Relaxed structures from a DFT study of interstitial H near the interface of Si3N4 on Si(001)

They can include metastable forms and reference structures, such as a clean host or a free molecule. Learned potentials proposed many of the starting structures, and made any amorphous part.

A periodic cell (H19N72Si163, charge -1), relaxed in HSE06:
254
Lattice="11.5491 0 0 0 11.5491 0 0.5542 0.4135 28.1478" pbc="T T T"
H 7.212 2.439 0.026
N 6.898 3.413 0.089
H 7.867 6.756 0.075
N 8.449 8.55 0.073
Si 6.693 8.851 0.145
N 6.592 10.558 0.149
N 11.446 4.942 0.159
H 0.106 5.924 0.289
N 4.176 0.111 0.506
N 4.065 3.913 0.492
Si 9.725 0.397 0.789
Si 9.967 4.477 1.034
Si 9.868 8.439 1.044
Si 2.515 3.417 1.15
Si 5.664 3.742 1.24
Si 2.584 11.46 1.197
Si 2.892 7.686 1.383
Si 5.651 11.337 1.384
Si 5.284 7.8 1.65
Si 9.983 2.296 2.235
Si 2.174 5.62 2.371
Si 9.845 6.337 2.414
Si 5.925 5.749 2.549
Si 9.715 10.186 2.534
Si 5.982 1.846 2.583
Si 2.206 9.611 2.593
Si 2.297 1.745 2.693
Si 5.743 9.668 2.983
Si 8.038 2.119 3.728
Si 0.24 6.011 3.737
Si 0.231 2.099 3.794
Si 7.921 6.017 3.792
Si 0.161 9.87 3.817
Si 4.004 5.732 3.92
Si 7.872 9.827 3.968
Si 4.154 1.896 4.073
Si 3.861 9.731 4.254
Si 7.952 4.043 5.125
Si 0.215 4.064 5.125
Si 0.205 0.206 5.234
Si 7.921 0.246 5.243
Si 0.202 7.898 5.163
Si 4.06 3.892 5.327
Si 3.97 7.681 5.328
Si 7.878 7.863 5.252
Si 4.015 0.11 5.531
Si 9.85 4.032 6.524
Si 9.833 0.169 6.62
Si 2.081 4.006 6.589
Si 6.04 4.011 6.57
Si 2.048 7.834 6.634
Si 5.95 7.828 6.606
Si 9.833 7.845 6.564
Si 2.034 0.199 6.734
Si 6.035 0.174 6.699
Si 9.829 2.14 7.936
Si 9.827 5.933 7.939
Si 2.053 2.148 8.025
Si 5.994 2.137 7.995
Si 2.066 5.919 7.972
Si 5.979 5.92 7.963
Si 5.985 9.745 7.984
Si 2.081 9.756 7.997
Si 9.821 9.757 7.963
Si 4.026 2.157 9.315
Si 7.923 2.152 9.33
Si 7.898 5.947 9.314
Si 11.72 5.932 9.346
Si 4.02 5.955 9.293
Si 7.896 9.738 9.348
Si 4.034 9.773 9.32
Si 11.694 2.153 9.374
Si 11.726 9.745 9.367
Si 4.024 0.187 10.608
Si 7.896 0.186 10.609
Si 11.718 0.178 10.641
Si 4.005 4.078 10.693
Si 7.885 4.073 10.722
Si 4.02 7.847 10.706
Si 7.876 7.819 10.743
Si 11.718 4.07 10.757
Si 11.729 7.819 10.756
Si 5.956 0.237 11.929
Si 2.107 0.217 11.966
Si 5.919 4.103 12.049
Si 9.797 11.685 11.976
Si 2.113 4.096 12.105
Si 9.796 4.093 12.1
Si 2.121 7.842 12.127
Si 5.921 7.839 12.105
Si 9.796 7.797 12.113
Si 5.879 2.146 13.314
Si 9.8 2.079 13.267
Si 2.069 9.87 13.334
Si 5.976 9.885 13.277
Si 2.142 2.121 13.358
Si 9.786 9.774 13.358
Si 5.88 5.93 13.566
Si 9.796 5.941 13.6
Si 2.136 5.95 13.608
Si 7.849 2.057 14.53
Si 11.718 2.052 14.593
Si 4.045 10.047 14.567
Si 7.854 9.763 14.685
Si 11.696 9.804 14.712
Si 4.022 2.226 14.79
Si 7.806 5.879 14.927
Si 11.753 5.954 14.991
Si 4.021 5.95 15.116
Si 7.835 11.756 15.914
Si 4.111 8.249 15.97
Si 11.619 11.755 16.013
Si 4.001 0.311 16.116
Si 7.864 3.78 16.078
Si 11.705 3.82 16.096
Si 7.755 7.9 16.157
Si 11.817 8.012 16.246
Si 3.988 3.846 16.57
H 9.59 9.837 17.115
Si 9.661 0.712 17.277
Si 9.787 3.188 17.294
Si 9.722 8.35 17.315
Si 1.972 0.274 17.379
Si 2.34 8.72 17.378
Si 6.015 11.755 17.377
Si 5.887 8.579 17.471
Si 6.164 3.284 17.641
Si 1.797 3.339 17.724
N 6.065 10.187 18.164
N 2.085 10.282 18.228
N 6.259 1.622 18.423
N 1.61 1.676 18.451
N 2.759 7.459 18.509
H 11.563 7.172 18.815
N 5.626 7.44 18.752
N 9.803 4.037 18.875
N 6.654 4.394 18.942
N 1.334 4.539 18.937
H 6.377 6.769 18.871
H 6.769 10.148 18.908
N 4.011 5.148 19.423
Si 4.151 6.88 19.409
N 11.098 9.915 19.402
Si 9.899 11.177 19.388
Si 1.326 7.338 19.47
Si 9.789 8.741 19.631
Si 8.225 4.111 19.685
Si 11.328 4.277 19.771
Si 1.208 10.18 19.752
Si 0.757 1.399 20.013
N 8.743 10.106 20.138
N 10.647 0.913 20.167
Si 6.389 1.775 20.178
Si 5.373 4.383 20.189
Si 2.473 4.923 20.257
H 10.026 1.682 20.387
N 1.578 8.741 20.472
N 7.817 2.662 20.601
N 0.498 2.946 20.65
N 5.092 2.794 20.682
N 1.705 6.35 20.761
H 3.901 10.324 20.758
N 1.558 11.572 20.754
N 9.248 7.776 20.986
N 8.396 5.066 21.112
H 6.08 8.678 21.057
N 4.101 7.218 21.18
N 10.939 5.073 21.29
N 5.956 0.645 21.414
Si 2.506 7.743 21.477
H 6.534 5.845 21.639
Si 8.31 9.239 21.611
N 5.764 5.192 21.659
Si 9.592 6.177 21.73
N 6.582 9.31 21.673
N 3.084 4.434 21.822
N 3.931 10.46 21.766
Si 11.24 3.486 22.046
Si 8.315 3.594 22.006
Si 4.884 1.867 22.137
Si 4.269 5.768 22.233
Si 5.636 10.671 22.17
Si 2.616 11.531 22.176
N 3.169 1.623 22.339
N 9.784 2.746 22.367
H 11.487 8.655 22.454
Si 2.507 3.15 22.839
H 10.947 11.539 22.826
N 11.19 7.863 23.01
N 2.247 8.092 23.034
N 0.825 3.058 23.21
N 8.923 9.518 23.246
N 9.218 6.395 23.457
N 8.022 3.783 23.72
N 1.978 10.893 23.71
N 5.464 2.153 23.781
N 5.856 11.011 23.839
N 10.816 11.512 23.833
N 8.208 0.919 23.88
Si 9.12 2.374 23.902
N 4.224 5.99 23.949
Si 1.016 7.385 23.9
Si 9.744 8.057 23.875
N 1.358 5.771 24.128
H 4.194 7.998 24.198
Si 2.468 9.297 24.209
Si 9.171 11.033 24.224
Si 6.549 0.927 24.409
N 3.072 3.546 24.391
Si 8.385 5.28 24.544
H 6.416 8.715 24.502
H 0.626 5.248 24.602
N 4.045 8.927 24.572
Si 12.014 2.751 24.836
Si 2.842 5.222 24.778
Si 0.733 11.557 24.76
Si 5.46 9.732 24.938
N 7.078 6.246 25.035
N 10.308 2.509 25.052
Si 4.474 2.814 25.068
Si 5.492 5.698 25.088
N 1.293 8.444 25.242
N 1.296 1.474 25.525
N 10.092 8.359 25.589
N 5.203 4.167 25.814
N 11.965 4.067 25.925
N 8.783 10.744 25.887
N 9.133 4.83 26.069
N 11.87 10.713 26.141
N 6.598 0.994 26.163
N 3.956 1.661 26.261
Si 10.33 3.674 26.273
Si 11.634 9.034 26.255
N 4.926 10.466 26.401
N 2.814 5.351 26.523
Si 8.851 9.139 26.488
Si 6.833 7.011 26.617
N 7.19 8.664 26.63
N 5.206 6.529 26.656
Si 5.072 0.518 26.918
Si 2.348 1.675 26.911
H 4.273 9.861 26.878
Si 7.991 11.861 27.027
Si 4.442 5.067 27.112
Si 1.445 4.533 27.181
H 10.301 3.16 27.643
Si 8.621 4.966 27.756
Si 12.031 11.046 27.818
N 9.043 1.247 27.9
N 2.12 3.139 27.924
N 7.804 6.43 27.89
N 11.695 9.232 28.032
N 2.06 11.853 27.974
H 3.073 8.291 28.102

A periodic cell (H19N72Si163, charge -1), relaxed in HSE06:
254
Lattice="11.5491 0 0 0 11.5491 0 0.5542 0.4135 28.1478" pbc="T T T"
N 6.858 3.598 0.035
N 11.412 4.98 0.112
H 5.568 8.149 0.212
N 6.686 10.744 0.184
H 0.117 5.943 0.288
N 4.168 0.176 0.539
N 4.028 3.964 0.472
Si 9.722 0.428 0.757
Si 9.865 8.389 0.928
Si 9.91 4.527 0.958
Si 7.426 9.447 0.996
Si 2.484 3.441 1.136
Si 5.631 3.834 1.215
Si 2.564 11.481 1.214
Si 2.719 7.666 1.406
Si 5.645 11.452 1.406
Si 5.087 7.808 1.589
Si 9.938 2.331 2.215
Si 2.081 5.606 2.386
Si 9.79 6.344 2.376
Si 5.857 5.819 2.522
Si 9.544 10.124 2.466
Si 5.955 1.947 2.588
Si 2.128 9.63 2.591
Si 2.268 1.777 2.69
Si 5.749 9.655 2.904
Si 8.012 2.151 3.735
Si 0.164 6.024 3.739
Si 0.19 2.137 3.778
Si 7.865 6.068 3.763
Si 11.62 9.902 3.768
Si 3.941 5.765 3.901
Si 7.806 9.856 4.047
Si 4.122 1.949 4.07
Si 3.831 9.767 4.194
Si 0.162 4.085 5.13
Si 7.917 4.087 5.11
Si 0.158 7.934 5.136
Si 0.151 0.229 5.205
Si 7.885 0.288 5.281
Si 4.023 3.935 5.325
Si 3.939 7.724 5.295
Si 7.849 7.875 5.277
Si 3.992 0.131 5.498
Si 9.806 4.052 6.528
Si 9.809 0.197 6.628
Si 2.042 4.031 6.583
Si 6.008 4.033 6.564
Si 5.909 7.836 6.6
Si 2.015 7.859 6.602
Si 9.813 7.855 6.566
Si 2.002 0.213 6.696
Si 5.99 0.197 6.705
Si 9.801 2.159 7.942
Si 9.807 5.947 7.945
Si 2.024 2.157 8.004
Si 5.958 2.157 7.994
Si 2.04 5.945 7.959
Si 5.949 5.933 7.963
Si 2.055 9.773 7.974
Si 5.957 9.755 7.975
Si 9.796 9.77 7.957
Si 3.993 2.164 9.308
Si 7.893 2.155 9.328
Si 11.704 5.937 9.345
Si 3.991 5.959 9.29
Si 7.873 5.953 9.312
Si 7.871 9.741 9.341
Si 4.005 9.777 9.307
Si 11.675 2.162 9.369
Si 11.706 9.75 9.355
Si 4.005 0.188 10.596
Si 7.877 0.185 10.606
Si 11.704 0.179 10.631
Si 3.982 4.078 10.691
Si 7.867 4.074 10.72
Si 4.001 7.849 10.701
Si 7.859 7.822 10.741
Si 11.708 4.072 10.755
Si 11.715 7.823 10.751
Si 5.937 0.225 11.924
Si 2.093 0.207 11.959
Si 5.902 4.091 12.047
Si 9.785 11.675 11.968
Si 2.1 4.086 12.108
Si 9.784 4.082 12.095
Si 2.107 7.833 12.125
Si 5.905 7.83 12.102
Si 9.783 7.788 12.11
Si 5.871 2.13 13.312
Si 9.796 2.065 13.264
Si 2.062 9.859 13.33
Si 5.966 9.873 13.277
Si 2.136 2.104 13.354
Si 9.783 9.763 13.355
Si 2.13 5.936 13.608
Si 5.871 5.916 13.564
Si 9.79 5.925 13.598
Si 7.844 2.026 14.525
Si 11.717 2.026 14.59
Si 4.036 10.022 14.569
Si 7.851 9.742 14.679
Si 11.696 9.781 14.711
Si 4.016 2.194 14.79
Si 7.801 5.851 14.925
Si 11.751 5.929 14.99
Si 4.016 5.925 15.118
Si 7.843 11.727 15.918
Si 4.11 8.222 15.971
Si 11.633 11.729 16.016
Si 4.006 0.279 16.122
Si 7.86 3.742 16.077
Si 11.712 3.791 16.094
Si 7.765 7.875 16.15
Si 11.831 7.985 16.243
Si 3.99 3.805 16.572
H 9.613 9.811 17.112
Si 9.678 0.679 17.278
Si 9.792 3.151 17.279
Si 9.738 8.322 17.304
Si 2.349 8.682 17.393
Si 6.023 11.707 17.382
Si 1.985 11.787 17.393
Si 5.895 8.535 17.462
Si 6.167 3.216 17.644
Si 1.804 3.306 17.728
N 6.074 10.138 18.166
N 2.103 10.247 18.247
N 6.271 1.556 18.444
N 1.628 1.639 18.467
N 2.763 7.43 18.534
N 5.636 7.382 18.731
H 6.376 6.695 18.824
N 9.806 3.994 18.861
N 6.65 4.335 18.936
N 1.335 4.522 18.93
H 11.583 7.185 18.873
H 6.801 10.1 18.889
N 4.015 5.096 19.42
Si 4.166 6.83 19.405
N 11.135 9.88 19.422
Si 9.934 11.144 19.389
Si 1.351 7.33 19.528
Si 9.823 8.709 19.613
Si 8.227 4.064 19.664
Si 11.331 4.241 19.751
Si 1.245 10.147 19.784
Si 0.79 1.362 20.037
N 8.76 10.07 20.111
N 10.681 0.865 20.194
Si 6.413 1.697 20.206
Si 5.37 4.305 20.182
Si 2.47 4.891 20.255
H 10.063 1.636 20.421
N 1.634 8.726 20.532
N 7.829 2.617 20.594
N 0.513 2.92 20.642
N 5.105 2.711 20.69
N 1.74 6.328 20.803
N 1.598 11.533 20.793
H 4.005 10.284 20.853
N 9.294 7.752 20.972
H 6.132 8.669 21.032
N 8.402 5.037 21.079
N 4.146 7.163 21.173
N 10.952 5.055 21.259
N 5.99 0.572 21.481
Si 2.572 7.72 21.522
H 6.528 5.782 21.61
Si 8.357 9.215 21.596
N 5.777 5.108 21.65
Si 9.6 6.147 21.687
N 6.63 9.238 21.712
N 3.092 4.369 21.797
N 3.994 10.409 21.864
Si 11.257 3.477 22.032
Si 8.324 3.569 21.978
Si 4.889 1.796 22.148
Si 4.279 5.696 22.205
Si 2.657 11.473 22.226
N 3.174 1.576 22.346
N 9.802 2.742 22.347
Si 5.707 10.586 22.282
H 11.576 8.758 22.509
Si 2.508 3.103 22.826
H 11.016 11.558 22.801
N 11.293 7.944 23.04
N 2.404 8.078 23.102
N 0.828 3.04 23.203
N 8.984 9.537 23.204
N 9.283 6.405 23.413
N 8.023 3.774 23.68
N 8.231 0.937 23.84
N 5.444 2.038 23.801
Si 9.808 8.077 23.843
N 2.089 10.84 23.791
N 10.882 11.522 23.809
Si 9.13 2.389 23.881
N 4.209 5.916 23.905
Si 1.101 7.43 23.927
N 6.056 10.84 23.968
N 1.359 5.787 24.095
H 4.426 7.927 24.22
Si 9.218 11.063 24.177
Si 2.679 9.251 24.303
Si 6.594 0.879 24.429
N 3.069 3.509 24.374
H 0.599 5.279 24.536
Si 8.394 5.288 24.462
N 4.316 8.843 24.641
Si 2.822 5.189 24.747
Si 12.001 2.744 24.831
Si 0.787 11.534 24.768
N 7.025 6.19 24.853
N 10.295 2.525 25.05
Si 5.481 5.591 25.01
Si 4.457 2.768 25.064
Si 5.654 9.709 25.24
N 1.392 8.452 25.299
N 1.296 1.476 25.524
N 10.069 8.421 25.55
N 5.201 4.109 25.803
N 8.772 10.83 25.833
N 11.957 4.078 25.895
N 7.027 8.747 25.912
N 9.117 4.872 26.003
N 11.86 10.721 26.144
N 6.59 1.026 26.175
Si 10.313 3.717 26.249
Si 11.637 9.04 26.231
N 3.93 1.672 26.285
Si 6.761 7.109 26.348
Si 8.684 9.204 26.321
N 2.805 5.336 26.487
N 5.19 6.509 26.525
N 4.857 10.523 26.499
Si 2.321 1.69 26.922
Si 8.034 0.414 26.989
Si 5.06 0.579 26.96
H 4.252 9.928 27.044
Si 4.436 5.073 27.065
Si 1.424 4.55 27.157
H 10.298 3.291 27.649
N 7.798 6.655 27.607
Si 8.576 5.153 27.653
N 9.142 1.351 27.786
Si 12.033 11.035 27.822
N 2.084 3.158 27.922
N 8.991 9.04 28.02
N 11.732 9.212 28.01
N 2.049 11.866 27.983
H 7.737 3.046 28.092
H 8.219 7.415 28.124
H 2.926 8.26 28.117

A periodic cell (H18N72Si163), relaxed in r2SCAN:
253
Lattice="11.5491 0 0 0 11.5491 0 0.5542 0.4135 28.1478" pbc="T T T"
N 6.977 3.548 0.028
Si 6.583 8.963 0.049
N 11.506 5.067 0.074
N 6.532 10.654 0.104
H 0.235 6.013 0.305
H 7.475 6.668 0.326
N 4.112 3.792 0.374
N 4.163 0.197 0.579
Si 9.743 0.45 0.79
Si 10.014 4.579 0.935
Si 9.742 8.478 0.951
Si 2.57 3.421 1.084
Si 5.688 3.78 1.154
Si 2.55 11.497 1.231
Si 2.841 7.719 1.297
Si 5.653 11.411 1.427
Si 5.223 7.817 1.504
Si 10.009 2.379 2.188
Si 2.184 5.643 2.3
Si 9.815 6.393 2.35
Si 5.905 5.792 2.475
Si 9.672 10.2 2.48
Si 6.028 1.923 2.555
Si 2.179 9.614 2.568
Si 2.286 1.802 2.677
Si 5.745 9.65 2.917
Si 8.071 2.159 3.703
Si 0.233 6.043 3.671
Si 7.901 6.045 3.738
Si 0.228 2.143 3.771
Si 0.128 9.876 3.769
Si 3.996 5.768 3.866
Si 7.851 9.848 3.938
Si 4.17 1.927 4.026
Si 3.865 9.731 4.204
Si 0.204 4.105 5.093
Si 7.952 4.077 5.094
Si 0.194 7.909 5.127
Si 0.189 0.221 5.185
Si 7.921 0.269 5.211
Si 7.878 7.878 5.219
Si 4.066 3.921 5.279
Si 3.973 7.695 5.301
Si 4.027 0.121 5.473
Si 2.083 4.026 6.547
Si 6.038 4.026 6.541
Si 9.847 4.057 6.502
Si 9.831 7.847 6.538
Si 9.831 0.176 6.591
Si 2.045 7.837 6.601
Si 5.953 7.832 6.582
Si 2.037 0.199 6.676
Si 6.033 0.183 6.667
Si 9.825 2.148 7.905
Si 2.068 5.923 7.949
Si 5.98 5.925 7.945
Si 9.825 5.942 7.929
Si 9.821 9.759 7.937
Si 2.054 2.149 7.973
Si 5.991 2.143 7.965
Si 2.084 9.76 7.96
Si 5.986 9.75 7.959
Si 4.02 2.149 9.283
Si 7.919 2.145 9.305
Si 11.699 2.146 9.337
Si 4.02 5.948 9.278
Si 7.895 5.94 9.305
Si 11.725 5.924 9.33
Si 7.896 9.732 9.327
Si 11.731 9.736 9.339
Si 4.032 9.768 9.295
Si 4.021 0.18 10.586
Si 7.895 0.177 10.591
Si 11.723 0.169 10.611
Si 4.004 4.061 10.675
Si 7.883 4.058 10.709
Si 11.723 4.052 10.736
Si 4.02 7.839 10.692
Si 7.875 7.813 10.733
Si 11.736 7.81 10.74
Si 5.952 0.215 11.914
Si 2.105 0.201 11.95
Si 5.916 4.073 12.041
Si 9.804 11.664 11.951
Si 2.116 4.069 12.095
Si 9.801 4.059 12.084
Si 2.125 7.824 12.121
Si 5.918 7.822 12.099
Si 9.801 7.774 12.099
Si 9.807 2.045 13.258
Si 5.879 2.113 13.313
Si 9.795 9.752 13.34
Si 2.075 9.854 13.326
Si 5.968 9.867 13.277
Si 2.142 2.093 13.358
Si 2.141 5.917 13.602
Si 5.874 5.901 13.558
Si 9.801 5.905 13.586
Si 7.854 1.999 14.521
Si 11.718 2.021 14.599
Si 4.039 10.028 14.583
Si 7.862 9.729 14.664
Si 11.703 9.777 14.703
Si 4.022 2.175 14.799
Si 7.807 5.829 14.909
Si 11.758 5.913 14.985
Si 4.02 5.908 15.124
Si 7.845 11.701 15.924
Si 4.101 8.214 15.967
Si 11.634 11.718 16.02
Si 7.865 3.721 16.064
Si 11.692 3.784 16.114
Si 7.762 7.852 16.126
Si 4.006 0.279 16.164
Si 11.828 7.974 16.231
Si 3.989 3.766 16.598
H 9.601 9.781 17.135
Si 9.677 0.671 17.286
Si 9.768 3.144 17.305
Si 9.727 8.289 17.287
Si 5.898 8.503 17.444
Si 2.333 8.676 17.39
Si 6.041 11.667 17.413
Si 1.961 11.783 17.428
Si 6.204 3.155 17.642
Si 1.766 3.281 17.754
N 6.072 10.091 18.188
N 2.083 10.237 18.276
N 6.348 1.503 18.491
N 1.549 1.624 18.525
N 2.734 7.427 18.542
H 6.355 6.599 18.744
N 5.638 7.318 18.688
N 9.757 3.957 18.915
N 6.665 4.258 18.948
H 11.557 7.181 18.919
H 6.805 10.045 18.908
N 1.285 4.477 18.977
N 3.97 5.068 19.37
Si 4.157 6.804 19.359
Si 9.886 11.139 19.405
N 11.101 9.887 19.458
Si 1.332 7.332 19.551
Si 9.804 8.695 19.589
Si 8.209 4.023 19.772
Si 11.277 4.228 19.784
Si 1.215 10.141 19.801
Si 0.697 1.357 20.094
Si 5.322 4.244 20.101
N 8.705 10.045 20.095
Si 2.448 4.885 20.246
N 10.578 0.836 20.316
Si 6.43 1.665 20.257
H 9.959 1.639 20.377
N 1.606 8.728 20.572
N 5.074 2.657 20.674
N 11.908 2.902 20.716
N 7.793 2.627 20.782
N 1.74 6.326 20.819
N 1.534 11.528 20.829
H 4.007 10.235 20.883
N 9.292 7.753 20.974
N 8.364 5.056 21.133
N 4.155 7.175 21.123
H 6.094 8.604 21.106
N 10.926 5.108 21.271
H 6.531 5.764 21.41
N 5.986 0.533 21.525
N 5.763 5.111 21.492
Si 2.59 7.719 21.522
Si 8.333 9.179 21.569
Si 9.56 6.157 21.683
N 3.096 4.355 21.772
N 6.614 9.192 21.758
N 3.977 10.388 21.894
Si 11.192 3.587 22.107
Si 4.312 5.699 22.126
Si 4.866 1.768 22.151
Si 8.095 3.691 22.195
Si 2.632 11.464 22.216
Si 5.696 10.551 22.317
N 3.153 1.56 22.367
H 11.667 8.642 22.394
N 9.667 3.061 22.674
H 10.956 11.527 22.735
Si 2.517 3.115 22.828
N 11.378 7.947 23.071
N 2.481 8.059 23.117
N 0.82 3.071 23.216
N 9.011 9.489 23.196
N 9.298 6.455 23.418
N 7.387 4.304 23.658
N 10.769 11.796 23.709
N 8.26 0.865 23.811
Si 9.69 1.792 23.8
N 5.457 2.023 23.803
N 4.462 5.8 23.822
Si 9.885 8.063 23.831
N 2.035 10.806 23.769
Si 1.184 7.398 23.949
N 6.086 10.804 24.015
N 1.535 5.775 24.081
Si 9.095 10.93 24.181
H 4.507 7.887 24.273
Si 2.706 9.233 24.323
Si 6.614 0.88 24.431
N 3.122 3.503 24.367
Si 5.974 5.101 24.466
Si 8.396 5.473 24.532
H 0.814 5.241 24.57
Si 3.036 5.205 24.723
N 4.342 8.797 24.698
Si 0.833 11.592 24.766
Si 0.565 2.793 24.873
N 7.013 6.34 25.043
N 10.428 2.392 25.144
Si 4.504 2.784 25.099
N 1.44 8.434 25.331
Si 5.599 9.737 25.322
N 1.406 1.49 25.495
N 10.125 8.381 25.544
N 5.335 4.152 25.741
N 8.787 10.754 25.845
N 11.988 4.131 25.899
N 9.168 4.845 25.943
N 11.841 10.738 26.079
N 6.618 1.002 26.165
Si 10.344 3.683 26.214
Si 11.678 9.043 26.239
N 3.984 1.727 26.334
N 6.972 8.829 26.318
N 2.935 5.33 26.443
Si 8.805 9.129 26.386
N 4.739 10.583 26.497
Si 6.67 7.038 26.563
Si 2.367 1.714 26.946
Si 5.086 0.613 27.014
Si 4.586 5.144 27.043
H 4.094 10.019 27.036
Si 8.02 11.911 27.027
Si 1.514 4.616 27.127
N 5.212 6.661 27.17
H 10.268 3.228 27.595
Si 8.689 5.1 27.632
N 8.01 6.639 27.569
Si 11.999 11.089 27.787
N 9.074 1.288 27.871
N 2.093 3.184 27.897
H 2.97 8.357 28.036
N 11.624 9.274 27.99
N 2.052 11.87 27.965
H 7.869 2.992 28.122
N 8.867 9.067 28.09
